Relaxed point defects in TaCu3Te4 (I-42m)

Each is one defect in a periodic cell, named by the atoms that it adds and removes. Nearby atoms may have rearranged, and its site needn't be the most stable one. Unless it was free, the lattice is the bulk crystal's, which may come from another functional.

One Te vacancy (Cu18Ta6Te23, charge +2), loosely relaxed in r2SCAN+rVV10:
47
Lattice="2.9951 -8.9854 -5.9221 2.9951 8.9854 -5.9221 8.9854 -2.9951 5.9221" pbc="T T T"
Cu 6.11 -3.049 -8.751
Cu 10.15 -1.07 -7.857
Cu 4.767 4.054 -7.849
Te 7.523 -1.258 -7.571
Te 4.484 -4.525 -7.4
Te 4.436 1.489 -7.415
Cu 7.18 -4.865 -7.091
Ta 8.983 -2.924 -6.082
Cu 11.82 -0.121 -6.053
Cu 5.901 5.83 -6.034
Cu 6.066 0.111 -5.921
Ta 3.127 -8.934 -5.756
Te 13.552 -4.587 -4.464
Te 7.484 -4.445 -4.538
Te 4.505 -1.377 -4.48
Te 10.481 -1.521 -4.389
Te 7.458 1.555 -4.356
Te 4.544 4.47 -4.341
Cu 8.955 -5.989 -3.094
Cu 5.864 -3.032 -3.107
Cu 12.024 -3.062 -3.031
Cu 8.909 -0.063 -2.982
Cu 2.897 -0.003 -3.024
Cu 12.038 2.865 -3.023
Cu 8.857 6.087 -2.941
Cu 5.916 2.954 -2.773
Te 4.407 -4.571 -1.663
Te 7.472 -7.444 -1.591
Te 10.448 -4.514 -1.596
Te 7.413 -1.603 -1.59
Te 10.448 1.453 -1.575
Te 1.416 -1.5 -1.485
Te 7.597 4.397 -1.467
Te 10.568 -10.582 -1.439
Te 4.295 1.452 -1.433
Cu 8.834 -3.152 -0.082
Ta 5.948 -5.966 -0.037
Ta 11.972 -5.967 0.003
Ta 5.994 -0.002 -0.037
Ta 11.936 -0.007 0.05
Cu 9.027 2.848 0.037
Te 10.454 -7.652 1.373
Te 10.334 -1.627 1.387
Te 4.377 -1.531 1.373
Te 7.44 -4.484 1.594
Te 7.522 1.44 1.552
Cu 9.054 -0.081 2.966

One Cu vacancy (Cu17Ta6Te24, charge -1), loosely relaxed in r2SCAN+rVV10:
47
Lattice="2.9951 -8.9854 -5.9221 2.9951 8.9854 -5.9221 8.9854 -2.9951 5.9221" pbc="T T T"
Ta 5.997 0.021 -11.806
Cu 5.996 -3.001 -8.854
Cu 8.982 -0.041 -8.869
Cu 5.964 2.979 -8.845
Te 4.506 -4.522 -7.416
Te 7.482 -1.506 -7.384
Te 4.489 1.493 -7.359
Cu 5.993 -6.021 -5.935
Ta 3.013 -2.962 -5.899
Ta 9.008 -2.977 -5.913
Ta 2.995 3.031 -5.907
Te 4.548 -1.422 -4.485
Te 7.446 1.456 -4.535
Te 4.535 -7.449 -4.368
Te 7.46 -4.532 -4.438
Te 13.454 -4.522 -4.391
Te 10.527 -1.447 -4.392
Te 4.542 4.545 -4.387
Cu 8.971 -5.989 -2.956
Cu 5.969 -2.979 -3.024
Cu 2.988 -0.041 -2.987
Cu 8.941 0.027 -3.012
Cu 6.029 2.964 -3.015
Cu 8.975 5.982 -2.953
Cu 11.989 -2.976 -2.944
Te 4.475 1.501 -1.557
Te 10.469 -10.477 -1.514
Te 7.506 -7.517 -1.515
Te 4.48 -4.462 -1.536
Te 10.458 -4.477 -1.521
Te 1.502 -1.509 -1.489
Te 7.493 -1.51 -1.542
Te 10.439 1.516 -1.542
Te 7.509 4.453 -1.518
Cu 8.993 -8.985 -0.007
Ta 6.003 -5.967 0.01
Cu 3.003 -3.001 -0.008
Cu 8.967 -2.997 -0.02
Ta 6.005 0.022 -0.009
Cu 8.991 2.992 -0.001
Te 10.463 -7.523 1.51
Te 7.533 -4.446 1.533
Te 4.484 -1.525 1.492
Te 10.446 -1.538 1.497
Te 7.521 1.534 1.527
Cu 8.993 -5.999 2.956
Cu 8.996 -0.007 2.954

One Ta vacancy (Cu18Ta5Te24, charge -5), loosely relaxed in r2SCAN+rVV10:
47
Lattice="2.9951 -8.9854 -5.9221 2.9951 8.9854 -5.9221 8.9854 -2.9951 5.9221" pbc="T T T"
Cu 5.837 -2.957 -8.973
Te 7.457 -1.493 -7.515
Te 4.492 1.479 -7.478
Te 4.436 -4.482 -7.405
Cu 6.019 0.018 -5.972
Ta 8.954 -2.957 -5.922
Ta 3 -2.935 -5.865
Ta 3.015 2.987 -5.899
Cu 5.856 -6.047 -5.836
Te 13.538 -4.414 -4.558
Te 4.391 -7.611 -4.544
Te 7.448 -4.549 -4.44
Te 10.528 -1.464 -4.437
Te 4.57 -1.402 -4.382
Te 7.456 1.493 -4.4
Te 4.528 4.555 -4.42
Cu 5.962 -8.906 -3.088
Cu 3.101 -6.073 -3.05
Cu 12.019 -3.105 -3.06
Cu 6.009 -3.004 -2.972
Cu 8.993 -0.007 -2.967
Cu 8.954 -6.004 -2.934
Cu 2.934 -0.144 -2.853
Cu 5.959 3.005 -2.927
Te 7.469 -7.529 -1.484
Te 4.486 -4.506 -1.519
Te 10.457 -4.47 -1.523
Te 7.544 -1.546 -1.5
Te 4.419 1.514 -1.48
Te 10.499 1.513 -1.51
Te 7.499 4.502 -1.474
Te 10.573 -10.62 -1.383
Te 1.404 -1.433 -1.368
Cu 9.052 -9.068 -0.143
Cu 2.965 -2.934 -0.127
Ta 6.017 -5.951 0.027
Ta 6.014 0.029 -0.007
Cu 9.058 -2.974 0.053
Cu 9.037 3.036 0.092
Te 10.476 -7.556 1.451
Te 7.561 -4.454 1.543
Te 4.51 -1.532 1.457
Te 7.519 1.523 1.537
Te 10.502 -1.499 1.597
Cu 9.139 -5.959 3.008
Cu 6.049 -2.92 3.03
Cu 8.852 -0.078 3.065

One Ta vacancy (Cu18Ta5Te24, charge -3, atomic moments summing to 1.4 μB), relaxed in r2SCAN+rVV10:
47
Lattice="2.9951 -8.9854 -5.9221 2.9951 8.9854 -5.9221 8.9854 -2.9951 5.9221" pbc="T T T"
Cu 5.878 -2.943 -8.916
Te 7.486 -1.478 -7.479
Te 4.506 1.485 -7.48
Te 4.45 -4.477 -7.397
Cu 6.021 0.029 -5.959
Ta 8.975 -2.968 -5.913
Ta 3.004 -2.914 -5.876
Ta 3.034 3.008 -5.922
Cu 5.852 -6.047 -5.826
Te 4.366 -7.635 -4.593
Te 13.533 -4.449 -4.521
Te 7.446 -4.541 -4.438
Te 10.536 -1.462 -4.423
Te 4.58 -1.406 -4.376
Te 7.453 1.509 -4.39
Te 4.517 4.546 -4.379
Cu 5.946 -8.879 -3.09
Cu 3.129 -6.091 -3.056
Cu 12.023 -3.092 -3.04
Cu 6.008 -3.013 -2.955
Cu 8.99 -0.004 -2.971
Cu 8.944 -6.002 -2.939
Cu 2.938 -0.133 -2.864
Cu 5.952 2.995 -2.886
Te 10.582 -10.596 -1.455
Te 7.498 -7.557 -1.491
Te 4.459 -4.49 -1.514
Te 10.442 -4.464 -1.525
Te 7.524 -1.518 -1.496
Te 10.477 1.516 -1.515
Te 7.517 4.491 -1.479
Te 1.375 -1.461 -1.441
Te 4.433 1.483 -1.445
Cu 9.091 -9.087 -0.107
Cu 2.899 -2.939 -0.1
Ta 6.014 -5.973 0.01
Cu 9.042 -2.951 0.037
Ta 6.012 0.01 0.041
Cu 9.042 3.042 0.083
Te 10.512 -7.555 1.471
Te 7.531 -4.445 1.506
Te 4.45 -1.546 1.477
Te 10.532 -1.502 1.553
Te 7.53 1.536 1.555
Cu 9.076 -5.981 2.948
Cu 6.031 -2.916 3.008
Cu 8.919 -0.066 3.015

One Ta vacancy (Cu18Ta5Te24, charge -1, atomic moments summing to 2.9 μB), loosely relaxed in r2SCAN+rVV10:
47
Lattice="2.9951 -8.9854 -5.9221 2.9951 8.9854 -5.9221 8.9854 -2.9951 5.9221" pbc="T T T"
Cu 5.876 -2.934 -8.888
Te 4.451 -4.52 -7.416
Te 7.501 -1.492 -7.443
Te 4.508 1.485 -7.429
Cu 5.856 -6.12 -5.88
Ta 8.967 -3.002 -5.879
Ta 3.006 -2.93 -5.901
Cu 6.053 0.036 -5.936
Ta 3.026 3.024 -5.903
Te 4.347 -7.633 -4.554
Te 7.394 -4.602 -4.454
Te 13.577 -4.401 -4.499
Te 10.546 -1.502 -4.397
Te 4.582 -1.422 -4.399
Te 7.494 1.517 -4.399
Te 4.511 4.566 -4.362
Cu 5.935 -8.893 -3.065
Cu 3.079 -6.079 -3.039
Cu 8.939 -6.02 -2.963
Cu 12.037 -3.112 -2.983
Cu 5.996 -3.04 -2.963
Cu 9.024 0.008 -2.962
Cu 2.938 -0.117 -2.912
Cu 5.971 3.005 -2.911
Te 7.523 -7.596 -1.49
Te 4.413 -4.474 -1.522
Te 10.411 -4.474 -1.512
Te 7.509 -1.516 -1.528
Te 4.467 1.456 -1.484
Te 10.503 1.545 -1.518
Te 7.521 4.516 -1.49
Te 10.626 -10.614 -1.412
Te 1.376 -1.405 -1.42
Cu 9.098 -9.117 -0.074
Cu 2.877 -2.921 -0.087
Ta 6.007 -5.975 -0.042
Cu 8.974 -2.968 0.029
Ta 6.042 0.017 0.041
Cu 9.085 3.105 0.052
Te 10.495 -7.533 1.474
Te 7.483 -4.469 1.511
Te 4.45 -1.527 1.47
Te 10.491 -1.51 1.518
Te 7.577 1.59 1.51
Cu 9.087 -5.94 2.958
Cu 6.044 -2.88 3.01
Cu 8.88 -0.065 2.991

One Ta vacancy (Cu18Ta5Te24, charge -4, atomic moments summing to 0.7 μB), loosely relaxed in r2SCAN+rVV10:
47
Lattice="2.9951 -8.9854 -5.9221 2.9951 8.9854 -5.9221 8.9854 -2.9951 5.9221" pbc="T T T"
Cu 5.853 -2.955 -8.907
Te 7.477 -1.49 -7.475
Te 4.499 1.479 -7.467
Te 4.418 -4.47 -7.373
Cu 6.021 0.025 -5.957
Ta 8.968 -2.971 -5.906
Ta 3.032 3.007 -5.908
Cu 5.848 -6.054 -5.823
Ta 2.987 -2.929 -5.833
Te 4.372 -7.638 -4.562
Te 13.575 -4.436 -4.529
Te 7.44 -4.549 -4.434
Te 10.538 -1.471 -4.421
Te 4.585 -1.405 -4.363
Te 7.453 1.499 -4.381
Te 4.518 4.549 -4.372
Cu 5.946 -8.9 -3.077
Cu 12.039 -3.106 -3.06
Cu 3.122 -6.086 -3.044
Cu 8.999 -0.006 -2.964
Cu 8.961 -6.002 -2.948
Cu 6.014 -3.017 -2.947
Cu 2.929 -0.131 -2.871
Cu 5.957 2.998 -2.889
Te 7.482 -7.537 -1.497
Te 4.458 -4.492 -1.506
Te 10.469 -4.478 -1.532
Te 1.372 -1.462 -1.455
Te 7.529 -1.518 -1.493
Te 4.421 1.493 -1.461
Te 10.496 1.517 -1.513
Te 7.515 4.513 -1.483
Te 10.614 -10.608 -1.441
Cu 9.064 -9.1 -0.142
Cu 2.895 -2.932 -0.105
Ta 6.014 -5.967 0.02
Cu 9.075 -2.956 0.012
Ta 6.001 0.018 0.032
Cu 9.067 3.071 0.067
Te 10.471 -7.595 1.467
Te 7.549 -4.428 1.492
Te 4.456 -1.552 1.469
Te 7.532 1.555 1.509
Te 10.513 -1.488 1.566
Cu 9.083 -5.98 2.93
Cu 6.053 -2.898 3.008
Cu 8.874 -0.048 3.01

One Ta vacancy (Cu18Ta5Te24, charge -2, atomic moments summing to 2.1 μB), relaxed in r2SCAN+rVV10:
47
Lattice="2.9951 -8.9854 -5.9221 2.9951 8.9854 -5.9221 8.9854 -2.9951 5.9221" pbc="T T T"
Cu 5.892 -2.952 -8.902
Te 7.496 -1.497 -7.453
Te 4.456 -4.509 -7.414
Te 4.485 1.488 -7.444
Cu 6.038 0.041 -5.954
Cu 5.853 -6.113 -5.872
Ta 8.972 -2.99 -5.885
Ta 3.007 -2.924 -5.895
Ta 3.018 3.03 -5.906
Te 4.361 -7.621 -4.529
Te 7.405 -4.588 -4.455
Te 13.547 -4.421 -4.468
Te 10.532 -1.472 -4.408
Te 4.585 -1.412 -4.398
Te 7.479 1.517 -4.405
Te 4.524 4.552 -4.365
Cu 5.945 -8.916 -3.07
Cu 3.057 -6.077 -3.044
Cu 8.945 -6.01 -2.96
Cu 12.012 -3.092 -3.007
Cu 6.001 -3.031 -2.968
Cu 8.99 -0.004 -2.964
Cu 2.952 -0.11 -2.902
Cu 5.972 2.998 -2.901
Te 7.52 -7.59 -1.502
Te 4.425 -4.487 -1.538
Te 10.417 -4.464 -1.511
Te 7.506 -1.525 -1.509
Te 4.471 1.465 -1.475
Te 10.48 1.534 -1.523
Te 7.517 4.519 -1.492
Te 10.625 -10.609 -1.424
Te 1.413 -1.431 -1.448
Cu 9.108 -9.105 -0.089
Cu 2.892 -2.941 -0.09
Ta 6.011 -5.978 -0.037
Cu 8.994 -2.963 0.049
Ta 6.038 0.018 0.045
Cu 9.073 3.103 0.05
Te 10.486 -7.523 1.472
Te 7.492 -4.471 1.518
Te 4.464 -1.544 1.473
Te 10.505 -1.501 1.538
Te 7.574 1.582 1.523
Cu 9.077 -5.95 2.968
Cu 6.052 -2.894 3.017
Cu 8.892 -0.062 2.999

One interstitial Cu atom (Cu19Ta6Te24, charge +1), loosely relaxed in r2SCAN+rVV10:
49
Lattice="2.9951 -8.9854 -5.9221 2.9951 8.9854 -5.9221 8.9854 -2.9951 5.9221" pbc="T T T"
Cu 5.962 -3.002 -8.886
Cu 8.987 -0.032 -8.9
Cu 5.974 2.975 -8.876
Te 4.454 -4.516 -7.471
Te 7.459 -1.498 -7.456
Te 4.505 1.477 -7.407
Cu 5.93 -5.987 -5.957
Ta 2.986 -8.952 -5.9
Ta 3.008 -2.974 -5.899
Ta 9.014 -2.958 -5.922
Cu 11.986 -0.064 -5.941
Cu 6.065 0.038 -5.929
Ta 3 3.017 -5.901
Cu 5.994 5.961 -5.928
Te 7.5 -4.572 -4.482
Te 4.538 -7.451 -4.384
Te 13.433 -4.527 -4.429
Te 4.561 -1.419 -4.43
Te 10.503 -1.442 -4.363
Te 7.519 1.47 -4.375
Te 4.531 4.529 -4.38
Cu 5.917 -3.127 -3.129
Cu 11.987 -2.996 -2.973
Cu 6.004 2.986 -2.968
Cu 8.966 5.986 -2.954
Cu 8.887 -5.911 -2.805
Cu 3.076 -0.121 -2.817
Cu 8.985 -0.019 -2.827
Te 10.489 -10.463 -1.57
Te 7.409 -1.582 -1.562
Te 10.536 1.576 -1.558
Te 7.484 -7.554 -1.484
Te 4.469 -4.493 -1.53
Te 10.471 -4.441 -1.48
Te 1.476 -1.55 -1.472
Te 4.48 1.531 -1.5
Te 7.51 4.472 -1.506
Ta 6.007 -5.972 0.01
Cu 8.994 -2.871 -0.003
Ta 5.997 0.014 0.011
Cu 8.982 0.002 0
Cu 8.986 2.941 -0.017
Te 10.463 -7.559 1.476
Te 7.518 -4.394 1.48
Te 4.472 -1.535 1.483
Te 10.555 -1.581 1.567
Te 7.444 1.618 1.554
Cu 9.066 -5.905 2.793
Cu 8.969 -0.001 2.805

One interstitial Ta atom (Cu18Ta7Te24, charge +3), loosely relaxed in r2SCAN+rVV10:
49
Lattice="2.9951 -8.9854 -5.9221 2.9951 8.9854 -5.9221 8.9854 -2.9951 5.9221" pbc="T T T"
Cu 6.024 -2.968 -8.952
Cu 5.886 2.996 -8.812
Te 4.439 -4.396 -7.519
Te 7.47 -1.452 -7.465
Te 4.437 1.482 -7.343
Ta 3.051 -8.962 -5.908
Ta 9.019 -2.934 -5.949
Cu 5.99 -0.021 -5.922
Cu 11.898 0.042 -5.925
Ta 2.976 3.07 -5.869
Cu 6.053 5.9 -5.866
Cu 5.761 -5.753 -5.831
Ta 2.99 -2.996 -5.832
Te 7.522 -4.495 -4.46
Te 13.458 -4.46 -4.43
Te 4.523 -1.425 -4.361
Te 10.51 -1.447 -4.368
Te 7.455 1.491 -4.436
Te 4.471 -7.39 -4.341
Te 4.578 4.48 -4.328
Cu 5.999 -8.971 -2.986
Cu 8.994 -5.979 -2.977
Cu 5.969 -3.064 -3.028
Cu 11.99 -2.973 -2.963
Cu 8.944 0.01 -2.971
Cu 8.895 6.021 -2.997
Cu 11.98 2.994 -2.877
Cu 3.016 -0.049 -2.812
Cu 5.934 2.812 -2.83
Te 7.51 -7.482 -1.557
Te 7.488 4.467 -1.57
Te 10.399 -10.446 -1.515
Te 4.481 -4.498 -1.529
Te 10.516 -4.507 -1.53
Te 7.571 -1.656 -1.541
Te 10.417 1.502 -1.506
Te 1.538 -1.589 -1.42
Te 4.183 1.696 -1.394
Ta 6.02 0.116 -0.29
Ta 6.002 -5.981 -0.012
Cu 9.083 -3.083 0.004
Cu 9.019 3.074 -0.04
Ta 7.485 -1.47 1.429
Te 4.527 -1.395 1.367
Te 7.509 1.521 1.429
Te 10.386 -7.524 1.543
Te 7.552 -4.448 1.576
Te 10.459 -1.594 1.584
Cu 8.975 0.035 2.978

One interstitial Ta atom (Cu18Ta7Te24, charge +2, atomic moments summing to 0.7 μB), loosely relaxed in r2SCAN+rVV10:
49
Lattice="2.9951 -8.9854 -5.9221 2.9951 8.9854 -5.9221 8.9854 -2.9951 5.9221" pbc="T T T"
Cu 6.028 -2.995 -8.953
Cu 5.871 3.013 -8.825
Te 4.435 -4.402 -7.503
Te 7.463 -1.475 -7.457
Te 4.469 1.478 -7.343
Ta 3.056 -8.943 -5.916
Ta 2.98 -2.966 -5.856
Ta 9.015 -2.946 -5.938
Cu 5.989 -0.033 -5.911
Cu 11.9 0.044 -5.949
Ta 2.973 3.047 -5.88
Ta 8.971 2.993 -5.931
Cu 5.772 -5.786 -5.835
Cu 6.039 5.89 -5.847
Te 7.485 -4.471 -4.442
Te 13.494 -4.47 -4.429
Te 10.554 -1.482 -4.398
Te 7.461 1.463 -4.414
Te 4.469 -7.394 -4.326
Te 4.508 -1.428 -4.349
Te 4.576 4.445 -4.331
Cu 5.992 -8.973 -2.964
Cu 8.997 -5.971 -3.02
Cu 5.982 -3.007 -2.963
Cu 12.036 -2.984 -2.955
Cu 9.036 0.017 -3.001
Cu 8.872 6.007 -2.963
Cu 2.975 -0.053 -2.82
Cu 5.931 2.789 -2.828
Te 7.512 -7.454 -1.559
Te 10.492 -4.487 -1.553
Te 10.401 -10.455 -1.508
Te 4.472 -4.49 -1.525
Te 7.602 -1.563 -1.549
Te 10.469 1.522 -1.529
Te 7.481 4.426 -1.541
Te 1.53 -1.601 -1.407
Te 4.175 1.666 -1.408
Ta 5.982 0.083 -0.236
Cu 9.076 -3.048 -0.014
Cu 9.066 3.061 -0.03
Ta 7.461 -1.472 1.439
Te 4.485 -1.43 1.42
Te 7.513 1.531 1.399
Te 10.384 -7.504 1.514
Te 7.517 -4.42 1.545
Te 10.462 -1.573 1.576
Cu 8.989 -5.944 2.993
Cu 8.96 0.048 2.971

Te in place of one Cu atom (Cu17Ta6Te25, charge +1), relaxed in r2SCAN+rVV10:
48
Lattice="2.9951 -8.9854 -5.9221 2.9951 8.9854 -5.9221 8.9854 -2.9951 5.9221" pbc="T T T"
Cu 6.014 -3.246 -9.124
Cu 8.991 -0.019 -8.888
Cu 5.825 2.984 -8.894
Te 7.759 -1.898 -7.664
Te 4.532 -4.516 -7.464
Te 4.017 1.817 -7.548
Te 5.112 -0.775 -6.321
Ta 3.114 -2.795 -6.068
Cu 5.954 -5.946 -5.883
Ta 3.018 -8.889 -5.833
Ta 9.155 -3.104 -5.833
Te 10.526 -1.233 -4.587
Te 7.475 1.471 -4.532
Te 7.408 -4.466 -4.403
Te 4.744 4.403 -4.444
Te 4.537 -7.388 -4.296
Te 13.513 -4.431 -4.288
Te 4.296 -1.683 -3.863
Cu 11.748 -2.915 -3.163
Cu 8.928 -6.03 -3.043
Cu 8.974 0.055 -3.018
Cu 6.141 2.916 -2.879
Cu 9.04 6.027 -2.866
Cu 6.081 -3.124 -2.706
Cu 2.886 0.066 -2.646
Te 10.378 -4.445 -1.625
Te 10.457 1.602 -1.64
Te 10.563 -10.395 -1.528
Te 7.5 -7.502 -1.542
Te 4.377 -4.564 -1.497
Te 7.567 -1.444 -1.501
Te 7.673 4.398 -1.48
Te 1.439 -1.579 -1.351
Te 4.506 1.582 -1.435
Cu 9.147 -8.805 -0.094
Ta 6.027 -5.959 0.017
Cu 3.099 -2.96 0.034
Cu 8.981 -3.008 -0.022
Ta 6.041 0.043 0.051
Cu 9.196 2.995 0.071
Ta 11.751 0.231 0.21
Te 10.566 -7.352 1.431
Te 7.517 -4.398 1.528
Te 10.515 -1.686 1.523
Te 7.593 1.561 1.521
Te 4.545 -1.521 1.554
Cu 9.106 -0.02 2.832
Cu 9.03 -5.935 2.886

Te in place of one Ta atom (Cu18Ta5Te25, charge +1), loosely relaxed in r2SCAN+rVV10:
48
Lattice="2.9951 -8.9854 -5.9221 2.9951 8.9854 -5.9221 8.9854 -2.9951 5.9221" pbc="T T T"
Cu 5.984 -3.017 -8.759
Te 7.51 -1.419 -7.457
Te 4.534 -4.624 -7.396
Te 4.585 1.537 -7.434
Ta 3.058 -2.997 -5.962
Ta 8.958 -2.926 -5.878
Cu 6.025 0.014 -5.941
Ta 3.062 3.037 -5.912
Ta 8.999 3.002 -5.899
Cu 5.887 -6.216 -5.792
Cu 12.027 0.025 -5.849
Te 4.272 -7.745 -4.651
Te 7.419 -4.572 -4.512
Te 4.554 -1.442 -4.439
Te 10.513 -1.425 -4.365
Te 7.433 1.509 -4.402
Te 4.519 4.614 -4.383
Te 13.297 -4.562 -4.091
Cu 6.049 -2.996 -3.054
Cu 5.905 -8.71 -3.032
Cu 3.323 -6.14 -2.973
Cu 8.919 -5.973 -3.003
Cu 2.967 -0.016 -3.023
Cu 8.936 0.012 -2.948
Cu 5.943 3.028 -2.947
Cu 11.892 -2.899 -2.809
Te 10.407 -10.3 -1.568
Te 1.671 -1.598 -1.583
Te 7.549 -7.514 -1.463
Te 10.4 -4.522 -1.49
Te 4.545 -4.425 -1.511
Te 7.481 -1.53 -1.504
Te 4.438 1.508 -1.547
Te 10.461 1.497 -1.515
Te 7.442 4.539 -1.515
Te 10.961 5.013 -0.806
Cu 3.035 -2.987 -0.001
Cu 8.968 -2.992 -0.005
Ta 5.979 0.034 -0.018
Cu 9.007 3.087 0.038
Te 10.481 -1.517 1.44
Te 10.668 -7.62 1.523
Te 7.572 -4.484 1.53
Te 4.398 -1.432 1.508
Te 7.504 1.547 1.507
Cu 9.116 -6.101 2.92
Cu 5.994 -2.908 2.927
Cu 9.003 -0.018 2.886

Te in place of one Ta atom (Cu18Ta5Te25, charge -1), loosely relaxed in r2SCAN+rVV10:
48
Lattice="2.9951 -8.9854 -5.9221 2.9951 8.9854 -5.9221 8.9854 -2.9951 5.9221" pbc="T T T"
Cu 5.94 -3.03 -8.855
Cu 9.017 -0.023 -8.858
Cu 6.025 2.983 -8.853
Te 7.446 -1.492 -7.465
Te 4.495 -4.567 -7.394
Te 4.506 1.493 -7.442
Cu 6.02 0.031 -5.958
Cu 5.945 5.996 -5.955
Cu 6.039 -5.995 -5.895
Ta 3.027 -2.97 -5.906
Te 14.951 -3.011 -5.91
Ta 9.002 -2.941 -5.925
Ta 3.005 3.022 -5.926
Ta 8.98 3.013 -5.897
Te 7.511 -4.492 -4.416
Te 10.536 -1.453 -4.392
Te 4.579 -1.441 -4.431
Te 7.457 1.473 -4.399
Te 4.513 4.547 -4.399
Te 4.703 -7.323 -4.234
Te 13.25 -4.695 -4.246
Cu 6.006 -2.996 -2.979
Cu 2.995 -0.031 -2.985
Cu 8.975 -0.009 -2.96
Cu 11.977 2.925 -3.027
Cu 5.98 2.998 -2.968
Cu 8.961 -5.983 -2.922
Cu 11.952 -3.007 -2.917
Te 10.332 -10.314 -1.707
Te 1.615 -1.677 -1.704
Te 7.507 -7.502 -1.462
Te 10.429 -4.48 -1.461
Te 4.49 -4.444 -1.495
Te 7.506 -1.518 -1.507
Te 4.455 1.508 -1.547
Te 10.446 1.518 -1.52
Te 7.485 4.495 -1.521
Cu 9.007 -9.006 -0.019
Cu 8.962 -2.975 0.029
Ta 5.977 0.014 -0.017
Cu 8.939 2.988 -0.024
Te 4.429 -1.517 1.45
Te 10.515 -7.56 1.475
Te 7.515 -4.454 1.535
Te 10.477 -1.518 1.498
Te 7.463 1.539 1.512
Cu 5.949 -2.978 2.931
Cu 8.995 0.018 2.909

Cu in place of one Te atom (Cu19Ta6Te23, charge +1), loosely relaxed in r2SCAN+rVV10:
48
Lattice="2.9951 -8.9854 -5.9221 2.9951 8.9854 -5.9221 8.9854 -2.9951 5.9221" pbc="T T T"
Cu 6.037 -3.006 -8.751
Cu 5.28 3.517 -8.061
Te 7.641 -1.328 -7.618
Te 4.582 -4.656 -7.338
Te 4.505 1.274 -7.26
Cu 11.844 -0.119 -6.035
Cu 5.996 5.872 -5.968
Ta 3.088 -3.05 -5.907
Ta 8.949 -2.925 -5.94
Cu 6.25 -0.093 -5.871
Ta 3.139 3.087 -5.919
Ta 3.404 -8.686 -5.763
Cu 5.579 -6.667 -5.638
Te 7.411 -4.653 -4.618
Te 13.767 -4.35 -4.457
Te 4.618 -1.484 -4.419
Te 7.553 1.517 -4.357
Te 10.516 -1.522 -4.337
Te 4.619 4.516 -4.261
Cu 3.7 -6.573 -4.106
Cu 5.385 -8.466 -3.864
Cu 6.114 -3.074 -3.066
Cu 3.012 -0.015 -3.063
Cu 8.927 -5.994 -3.021
Cu 12.05 -3.085 -2.992
Cu 9.032 -0.007 -2.874
Cu 6.084 2.967 -2.769
Te 7.419 -7.561 -1.613
Te 4.579 -4.534 -1.569
Te 10.519 -4.588 -1.532
Te 7.52 -1.57 -1.479
Te 1.595 -1.442 -1.455
Te 4.43 1.464 -1.471
Te 10.514 1.569 -1.482
Te 7.602 4.594 -1.454
Te 10.611 -10.526 -1.442
Ta 6.111 -5.989 0.036
Cu 9.075 -3.058 -0.002
Ta 6.064 0.038 0.026
Cu 9.141 3.142 0.064
Te 10.545 -7.765 1.427
Te 10.524 -1.46 1.432
Te 4.386 -1.404 1.461
Te 7.604 1.607 1.506
Te 7.653 -4.496 1.596
Cu 6.026 -2.893 2.874
Cu 8.998 -0.016 2.938
Cu 9.225 -6.122 3.008

Cu in place of one Ta atom (Cu19Ta5Te24, charge -4), loosely relaxed in r2SCAN+rVV10:
48
Lattice="2.9951 -8.9854 -5.9221 2.9951 8.9854 -5.9221 8.9854 -2.9951 5.9221" pbc="T T T"
Cu 5.985 -0.011 -11.832
Cu 5.874 -2.969 -8.923
Te 7.461 -1.488 -7.496
Te 4.492 1.481 -7.463
Te 4.447 -4.518 -7.415
Cu 6.018 0.018 -5.963
Cu 5.904 -6.035 -5.872
Ta 3.007 -2.942 -5.891
Ta 8.971 -2.947 -5.914
Ta 3.008 3.004 -5.909
Te 4.469 -7.536 -4.456
Te 13.471 -4.478 -4.48
Te 7.455 -4.536 -4.439
Te 10.537 -1.452 -4.42
Te 4.567 -1.413 -4.395
Te 7.455 1.487 -4.399
Te 4.513 4.558 -4.407
Cu 5.986 -8.938 -3.034
Cu 3.062 -6.048 -3.007
Cu 11.995 -3.072 -3.015
Cu 6.005 -3.002 -2.971
Cu 8.987 -0.007 -2.96
Cu 8.954 -5.997 -2.945
Cu 2.956 -0.083 -2.901
Cu 5.963 3.007 -2.944
Te 10.501 -10.542 -1.483
Te 7.497 -7.525 -1.474
Te 4.467 -4.474 -1.512
Te 10.432 -4.469 -1.509
Te 1.459 -1.486 -1.471
Te 7.535 -1.542 -1.502
Te 4.44 1.511 -1.497
Te 10.477 1.526 -1.513
Te 7.488 4.503 -1.49
Cu 9.061 -9.035 -0.08
Cu 2.942 -2.948 -0.08
Ta 5.996 -5.963 0.001
Ta 6.006 0.016 0.001
Cu 9.001 3.033 0.043
Cu 9.015 -2.982 0.056
Te 10.492 -7.539 1.472
Te 7.524 -4.465 1.534
Te 4.475 -1.527 1.459
Te 7.505 1.536 1.52
Te 10.493 -1.502 1.554
Cu 9.073 -5.974 2.97
Cu 6.007 -2.951 2.988
Cu 8.892 -0.057 2.993
